Relaxed structures: P6/mmm TaB2(10-12) on F-43m CdSe(110)

4 cells of TaB2(10-12) on 3 of CdSe(110), with [1-210] along [001]; the film is strained by +3.2% and −0.9% in the plane and −0.1% along its normal. The learned potential PET-MAD placed the film on the substrate, for up to three pairs of terminations. DFT then relaxed up to 6 Å on each side of the interface, with the rest of the substrate held and the rest of the film rigid, and the same atoms of each slab alone.

The interface (64 B, 33 Cd, 33 Se and 32 Ta atoms), relaxed in r2SCAN+rVV10:
162
Lattice="0 6.1109 0 -12.9632 0 0 0 0 48" pbc="T T F"
Se -10.797 1.693 6.982
Se -6.476 1.693 6.982
Se -2.155 1.693 6.982
Cd -12.958 0.479 7.714
Cd -8.637 0.479 7.714
Cd -4.316 0.479 7.714
Cd -10.798 3.071 9.206
Cd -6.477 3.071 9.206
Cd -2.156 3.071 9.206
Se -12.96 4.598 9.376
Se -8.639 4.598 9.376
Se -4.318 4.598 9.376
Se -10.798 1.574 11.444
Se -6.477 1.574 11.444
Se -2.156 1.574 11.444
Cd -12.958 0.041 11.533
Cd -8.637 0.041 11.533
Cd -4.316 0.041 11.533
Cd -10.803 3.055 13.638
Cd -6.482 3.055 13.638
Cd -2.16 3.055 13.638
Se -8.642 4.583 13.638
Se -4.321 4.583 13.638
Se 0 4.583 13.638
Cd -8.642 0 15.799
Cd -4.321 0 15.799
Cd 0 0 15.799
Se -10.803 1.528 15.799
Se -6.482 1.528 15.799
Se -2.16 1.528 15.799
Cd -10.803 3.055 17.959
Cd -6.482 3.055 17.959
Cd -2.16 3.055 17.959
Se -8.642 4.583 17.959
Se -4.321 4.583 17.959
Se 0 4.583 17.959
Cd -8.642 0 20.12
Cd -4.321 0 20.12
Cd 0 0 20.12
Se -10.803 1.528 20.12
Se -6.482 1.528 20.12
Se -2.16 1.528 20.12
Cd -10.803 3.055 22.281
Cd -6.482 3.055 22.281
Cd -2.16 3.055 22.281
Se -8.642 4.583 22.281
Se -4.321 4.583 22.281
Se 0 4.583 22.281
Cd -8.611 0.087 24.385
Cd -4.245 0.074 24.37
Se -10.88 1.429 24.409
Se -6.428 1.496 24.368
Cd -0.06 6.014 24.517
Se -2.095 1.624 24.558
Se -8.662 4.128 25.995
Cd -10.997 3.006 26.484
Se -4.468 4.693 26.512
Cd -6.374 2.864 26.642
Cd -2.191 3.312 26.651
Se -12.91 4.762 26.909
Cd -8.495 5.169 28.304
Se -6.947 1.123 28.561
Se -3.41 2.315 28.823
Cd -4.668 5.572 29.057
Cd -11.455 5.407 29.159
Se -10.79 2.358 29.284
Ta -9.133 0.869 30.66
Ta -9.199 3.938 30.728
Ta -2.654 3.949 30.727
Ta -2.635 0.805 30.754
B -0.872 5.436 30.773
B -6.829 0.883 31.066
B -0.373 0.854 31.112
B -6.866 3.924 31.067
B -0.383 3.91 31.122
B -1.034 2.382 31.307
B -7.57 2.409 31.396
B -7.533 5.453 31.35
Ta -11.702 2.386 31.957
Ta -11.757 5.448 32.041
Ta -5.27 5.445 32.049
Ta -5.302 2.389 32.09
B -2.8 2.383 32.447
B -9.247 2.386 32.459
B -2.841 5.436 32.514
B -9.276 5.461 32.456
B -10.052 0.862 32.875
B -3.579 0.859 32.894
B -10.044 3.926 32.866
B -3.581 3.909 32.891
Ta -7.641 0.865 33.434
Ta -1.144 0.857 33.414
Ta -7.627 3.923 33.402
Ta -1.149 3.907 33.415
B -11.658 0.871 33.818
B -11.655 3.906 33.818
B -5.181 0.862 33.85
B -5.181 3.918 33.853
B -12.422 2.388 34.293
B -5.953 2.391 34.305
B -12.448 5.441 34.274
B -5.955 5.444 34.308
Ta -9.999 2.389 34.759
Ta -3.527 2.387 34.767
Ta -10.001 5.438 34.764
Ta -3.515 5.442 34.785
B -1.057 2.386 35.226
B -1.057 5.441 35.249
B -7.534 2.393 35.256
B -7.54 5.446 35.258
B -8.311 0.86 35.702
B -1.827 0.86 35.708
B -8.311 3.917 35.705
B -1.829 3.913 35.707
Ta -12.338 0.859 36.177
Ta -5.857 0.859 36.177
Ta -12.338 3.915 36.177
Ta -5.857 3.915 36.177
B -9.876 0.859 36.629
B -3.394 0.859 36.629
B -9.876 3.915 36.629
B -3.394 3.915 36.629
B -10.664 2.387 37.082
B -4.183 2.387 37.082
B -10.664 5.442 37.082
B -4.183 5.442 37.082
Ta -8.23 2.387 37.588
Ta -1.748 2.387 37.588
Ta -8.23 5.442 37.588
Ta -1.748 5.442 37.588
B -12.265 2.387 38.016
B -5.783 2.387 38.016
B -12.265 5.442 38.016
B -5.783 5.442 38.016
B -6.599 0.859 38.474
B -0.118 0.859 38.474
B -6.599 3.914 38.474
B -0.118 3.914 38.474
Ta -10.571 0.859 38.906
Ta -4.09 0.859 38.906
Ta -10.571 3.914 38.906
Ta -4.09 3.914 38.906
B -8.174 0.86 39.599
B -1.692 0.86 39.599
B -8.174 3.915 39.599
B -1.692 3.915 39.599
B -8.945 2.386 40.028
B -2.464 2.386 40.028
B -8.945 5.442 40.028
B -2.464 5.442 40.028
Ta -12.88 2.386 40.258
Ta -6.398 2.386 40.258
Ta -12.88 5.442 40.258
Ta -6.398 5.442 40.258
B -10.568 2.386 40.816
B -4.086 2.386 40.816
B -10.568 5.441 40.816
B -4.086 5.441 40.816
B -11.364 0.857 41.072
B -4.883 0.857 41.072
B -11.364 3.912 41.072
B -4.883 3.912 41.072

The strained slab of P6/mmm TaB2(10-12) alone (64 B and 32 Ta atoms), relaxed in r2SCAN+rVV10:
96
Lattice="0 6.1109 0 -12.9632 0 0 0 0 24" pbc="T T F"
Ta -9.1 0.857 6.88
Ta -2.619 0.857 6.88
B -7.326 2.378 6.867
B -0.845 2.378 6.867
Ta -9.1 3.898 6.88
Ta -2.619 3.898 6.88
B -7.338 5.433 6.917
B -0.857 5.433 6.918
B -6.769 0.853 7.123
B -0.288 0.853 7.123
B -6.769 3.903 7.123
B -0.288 3.903 7.123
Ta -11.683 2.378 8.063
Ta -5.202 2.378 8.063
Ta -11.68 5.433 8.066
Ta -5.198 5.433 8.066
B -9.267 2.378 8.583
B -2.785 2.378 8.583
B -9.265 5.433 8.579
B -2.783 5.433 8.578
B -10.042 0.85 8.984
B -3.561 0.85 8.984
B -10.042 3.905 8.984
B -3.561 3.905 8.984
Ta -7.594 0.848 9.463
Ta -1.112 0.848 9.463
Ta -7.594 3.908 9.463
Ta -1.112 3.908 9.463
B -11.633 0.85 9.894
B -5.152 0.85 9.894
B -11.634 3.906 9.894
B -5.152 3.906 9.894
B -12.412 2.378 10.33
B -5.93 2.378 10.331
B -12.408 5.433 10.335
B -5.927 5.433 10.335
Ta -9.961 2.378 10.847
Ta -3.48 2.378 10.847
Ta -9.963 5.433 10.845
Ta -3.481 5.433 10.845
B -7.498 2.378 11.296
B -1.017 2.378 11.296
B -7.498 5.433 11.296
B -1.017 5.433 11.296
B -8.263 0.85 11.771
B -1.781 0.85 11.771
B -8.263 3.905 11.771
B -1.781 3.905 11.771
Ta -12.297 0.85 12.243
Ta -5.815 0.85 12.243
Ta -12.297 3.906 12.243
Ta -5.815 3.906 12.243
B -9.834 0.85 12.695
B -3.352 0.85 12.695
B -9.834 3.905 12.695
B -3.352 3.905 12.695
B -10.623 2.378 13.148
B -4.141 2.378 13.148
B -10.623 5.433 13.148
B -4.141 5.433 13.148
Ta -8.189 2.378 13.654
Ta -1.707 2.378 13.654
Ta -8.189 5.433 13.654
Ta -1.707 5.433 13.654
B -12.223 2.378 14.082
B -5.742 2.378 14.082
B -12.223 5.433 14.082
B -5.742 5.433 14.082
B -6.558 0.85 14.54
B -0.076 0.85 14.54
B -6.558 3.905 14.54
B -0.076 3.905 14.54
Ta -10.53 0.849 14.972
Ta -4.048 0.849 14.972
Ta -10.53 3.905 14.972
Ta -4.048 3.905 14.972
B -8.133 0.85 15.665
B -1.651 0.85 15.665
B -8.133 3.906 15.665
B -1.651 3.906 15.665
B -8.904 2.377 16.094
B -2.422 2.377 16.094
B -8.904 5.433 16.094
B -2.422 5.433 16.094
Ta -12.838 2.377 16.324
Ta -6.357 2.377 16.324
Ta -12.838 5.433 16.324
Ta -6.357 5.433 16.324
B -10.526 2.377 16.882
B -4.045 2.377 16.882
B -10.526 5.432 16.882
B -4.045 5.432 16.882
B -11.323 0.848 17.138
B -4.841 0.848 17.138
B -11.323 3.903 17.138
B -4.841 3.903 17.138

The interface (64 B, 33 Cd, 33 Se and 32 Ta atoms), relaxed in r2SCAN+rVV10:
162
Lattice="0 6.1109 0 -12.9632 0 0 0 0 48" pbc="T T F"
Se -10.797 1.693 7.09
Se -6.476 1.693 7.09
Se -2.155 1.693 7.09
Cd -12.958 0.479 7.822
Cd -8.637 0.479 7.822
Cd -4.316 0.479 7.822
Cd -10.798 3.071 9.315
Cd -6.477 3.071 9.315
Cd -2.156 3.071 9.315
Se -12.96 4.598 9.484
Se -8.639 4.598 9.484
Se -4.318 4.598 9.484
Cd -12.958 0.041 11.641
Cd -8.637 0.041 11.641
Cd -4.316 0.041 11.641
Se -10.798 1.574 11.552
Se -6.477 1.574 11.552
Se -2.156 1.574 11.552
Cd -10.803 3.055 13.747
Cd -6.482 3.055 13.747
Cd -2.16 3.055 13.747
Se -8.642 4.583 13.747
Se -4.321 4.583 13.747
Se 0 4.583 13.747
Cd -8.642 0 15.907
Cd -4.321 0 15.907
Cd 0 0 15.907
Se -10.803 1.528 15.907
Se -6.482 1.528 15.907
Se -2.16 1.528 15.907
Cd -10.803 3.055 18.068
Cd -6.482 3.055 18.068
Cd -2.16 3.055 18.068
Se -8.642 4.583 18.068
Se -4.321 4.583 18.068
Se 0 4.583 18.068
Cd -8.642 0 20.228
Cd -4.321 0 20.228
Cd 0 0 20.228
Se -10.803 1.528 20.228
Se -6.482 1.528 20.228
Se -2.16 1.528 20.228
Cd -10.803 3.055 22.389
Cd -6.482 3.055 22.389
Cd -2.16 3.055 22.389
Se -8.642 4.583 22.389
Se -4.321 4.583 22.389
Se 0 4.583 22.389
Cd -0.017 0.143 24.427
Cd -4.366 0.005 24.54
Se -10.75 1.478 24.494
Se -2.236 1.547 24.537
Se -6.512 1.542 24.608
Cd -8.634 6.035 24.591
Se -12.937 4.409 26.299
Cd -2.33 3.3 26.533
Se -8.758 4.348 26.641
Cd -6.415 3.166 26.694
Cd -10.939 2.763 26.789
Se -4.394 4.853 26.891
Cd -0.149 5.689 28.494
Se -1.942 1.692 28.56
Se -11.049 1.177 28.872
Cd -9.032 5.597 28.894
Se -5.966 2.137 29.244
Cd -3.76 5.817 29.382
B -7.61 2.113 30.46
B -1.103 2.111 30.45
B -7.499 5.159 30.597
B -1.074 5.155 30.569
B -8.275 0.57 30.91
B -8.307 3.656 30.872
B -1.829 3.667 30.926
B -1.794 0.547 31.015
Ta -12.373 0.62 31.387
Ta -5.873 3.645 31.445
Ta -5.867 0.57 31.457
Ta -12.411 3.638 31.453
B -9.879 3.642 31.731
B -3.403 3.64 31.748
B -9.847 0.585 31.828
B -3.398 0.58 31.785
B -10.638 2.122 32.184
B -4.158 2.114 32.214
B -10.648 5.172 32.155
B -4.156 5.149 32.252
Ta -8.212 2.12 32.797
Ta -1.753 2.107 32.765
Ta -8.206 5.165 32.812
Ta -1.722 5.165 32.827
B -12.227 2.113 33.201
B -5.737 2.112 33.218
B -12.22 5.178 33.192
B -5.731 5.164 33.242
B -6.535 0.581 33.691
B -0.042 0.589 33.686
B -6.535 3.64 33.688
B -0.047 3.639 33.681
Ta -10.573 0.588 34.176
Ta -4.1 0.585 34.176
Ta -10.575 3.644 34.166
Ta -4.095 3.634 34.177
B -8.117 0.591 34.639
B -1.647 0.589 34.632
B -8.12 3.634 34.636
B -1.644 3.634 34.63
B -8.915 2.112 35.089
B -2.432 2.111 35.094
B -8.923 5.167 35.094
B -2.438 5.165 35.109
Ta -12.959 2.109 35.544
Ta -6.474 2.115 35.543
Ta -12.948 5.167 35.538
Ta -6.465 5.168 35.553
B -10.487 2.112 36.031
B -4.005 2.112 36.031
B -10.487 5.168 36.031
B -4.005 5.168 36.031
B -11.264 0.584 36.492
B -4.782 0.584 36.492
B -11.264 3.639 36.492
B -4.782 3.639 36.492
Ta -8.804 0.584 36.964
Ta -2.323 0.584 36.964
Ta -8.804 3.64 36.964
Ta -2.323 3.64 36.964
B -12.832 0.584 37.434
B -6.351 0.584 37.434
B -12.832 3.64 37.434
B -6.351 3.64 37.434
B -7.143 2.112 37.877
B -0.661 2.112 37.877
B -7.143 5.168 37.877
B -0.661 5.168 37.877
Ta -11.186 2.111 38.342
Ta -4.704 2.111 38.342
Ta -11.186 5.167 38.342
Ta -4.704 5.167 38.342
B -8.733 2.112 38.806
B -2.251 2.112 38.806
B -8.733 5.167 38.806
B -2.251 5.167 38.806
B -9.53 0.584 39.228
B -3.049 0.584 39.228
B -9.53 3.64 39.228
B -3.049 3.64 39.228
Ta -7.068 0.585 39.716
Ta -0.586 0.585 39.716
Ta -7.068 3.64 39.716
Ta -0.586 3.64 39.716
B -11.302 0.583 40.648
B -4.82 0.583 40.648
B -11.957 2.11 40.629
B -5.476 2.11 40.629
B -11.302 3.638 40.648
B -4.82 3.638 40.648
B -11.957 5.165 40.629
B -5.476 5.165 40.629
Ta -9.562 2.114 40.936
Ta -3.08 2.114 40.936
Ta -9.562 5.169 40.936
Ta -3.08 5.169 40.936

The strained slab of P6/mmm TaB2(10-12) alone (64 B and 32 Ta atoms), relaxed in r2SCAN+rVV10:
96
Lattice="0 6.1109 0 -12.9632 0 0 0 0 24" pbc="T T F"
B -7.457 2.099 6.819
B -0.975 2.099 6.819
B -7.457 5.154 6.819
B -0.975 5.154 6.819
B -8.245 0.571 7.091
B -1.763 0.571 7.091
B -8.245 3.626 7.091
B -1.763 3.626 7.091
Ta -12.404 0.571 7.669
Ta -5.923 0.571 7.669
Ta -12.404 3.626 7.669
Ta -5.923 3.626 7.669
B -9.862 0.571 7.928
B -3.381 0.571 7.928
B -9.862 3.626 7.928
B -3.381 3.626 7.928
B -10.63 2.099 8.345
B -4.148 2.099 8.345
B -10.63 5.154 8.346
B -4.148 5.154 8.345
Ta -8.251 2.099 9.017
Ta -1.77 2.099 9.017
Ta -8.251 5.154 9.017
Ta -1.769 5.154 9.017
B -12.217 2.099 9.427
B -5.736 2.099 9.427
B -12.217 5.154 9.427
B -5.736 5.154 9.427
B -6.544 0.571 9.883
B -0.063 0.571 9.883
B -6.544 3.626 9.883
B -0.063 3.626 9.883
Ta -10.588 0.571 10.369
Ta -4.107 0.571 10.369
Ta -10.588 3.626 10.369
Ta -4.107 3.626 10.369
B -8.131 0.571 10.843
B -1.649 0.571 10.843
B -8.131 3.626 10.843
B -1.649 3.626 10.843
B -8.925 2.099 11.298
B -2.444 2.098 11.298
B -8.925 5.154 11.298
B -2.444 5.154 11.298
Ta -12.956 2.098 11.748
Ta -6.474 2.098 11.748
Ta -12.956 5.154 11.748
Ta -6.474 5.154 11.748
B -10.495 2.099 12.232
B -4.014 2.099 12.232
B -10.495 5.154 12.232
B -4.014 5.154 12.232
B -11.273 0.571 12.694
B -4.791 0.571 12.694
B -11.273 3.626 12.694
B -4.791 3.626 12.694
Ta -8.813 0.571 13.166
Ta -2.331 0.571 13.166
Ta -8.813 3.626 13.166
Ta -2.331 3.626 13.166
B -12.841 0.571 13.635
B -6.359 0.571 13.635
B -12.841 3.626 13.635
B -6.359 3.626 13.635
B -7.151 2.099 14.079
B -0.67 2.099 14.079
B -7.151 5.154 14.079
B -0.67 5.154 14.079
Ta -11.194 2.098 14.544
Ta -4.713 2.098 14.544
Ta -11.194 5.153 14.544
Ta -4.713 5.153 14.544
B -8.742 2.098 15.008
B -2.26 2.098 15.008
B -8.742 5.154 15.008
B -2.26 5.154 15.008
B -9.539 0.571 15.429
B -3.057 0.571 15.429
B -9.539 3.626 15.429
B -3.057 3.626 15.429
Ta -7.076 0.572 15.918
Ta -0.595 0.572 15.918
Ta -7.076 3.627 15.918
Ta -0.595 3.627 15.918
B -11.966 2.096 16.831
B -5.484 2.096 16.831
B -11.966 5.152 16.831
B -5.484 5.152 16.831
B -11.31 0.569 16.85
B -4.829 0.569 16.85
B -11.31 3.624 16.85
B -4.829 3.624 16.85
Ta -9.57 2.1 17.137
Ta -3.089 2.1 17.137
Ta -9.57 5.155 17.137
Ta -3.089 5.155 17.137
